Relaxed surfaces of RbCu2VSe2S2 (Ama2)

Miller indices refer to the conventional cell with roughly a = 7.5 Å, b = 18.7 Å, c = 5.5 Å. A slab's termination, or an adsorbate's site, needn't be the most stable one. Unless it was free, the lattice is the bulk crystal's, which may come from another functional.

A (010) slab (8 Cu, 4 Rb, 8 S, 8 Se and 4 V atoms), relaxed in r2SCAN:
32
Lattice="5.5041 0 0 0 7.5486 0 0 0 32.5961" pbc="T T F"
S 4.228 5.661 7.938
Rb 4.091 1.887 8.459
Se 1.33 0.014 9.634
Se 1.33 3.76 9.634
V 5.499 5.661 9.645
Cu 2.804 5.661 9.697
S 4.247 5.661 11.488
Cu 0.021 3.777 11.655
Cu 0.021 7.546 11.655
S 4.251 1.887 11.832
Cu 2.807 1.887 13.606
V 0.01 1.887 13.654
Se 1.338 3.784 13.671
Se 1.338 7.539 13.671
Rb 4.177 5.661 15.132
S 4.23 1.887 15.377
S 1.478 5.661 17.219
Rb 1.425 1.887 17.464
Se 4.09 0.01 18.925
Se 4.09 3.765 18.925
V 2.762 5.661 18.942
Cu 0.055 5.661 18.99
S 1.499 5.661 20.764
Cu 2.773 0.003 20.941
Cu 2.773 3.772 20.941
S 1.495 1.887 21.108
Cu 0.052 1.887 22.899
V 2.747 1.887 22.951
Se 4.082 3.788 22.962
Se 4.082 7.535 22.962
Rb 1.339 5.661 24.137
S 1.476 1.887 24.658
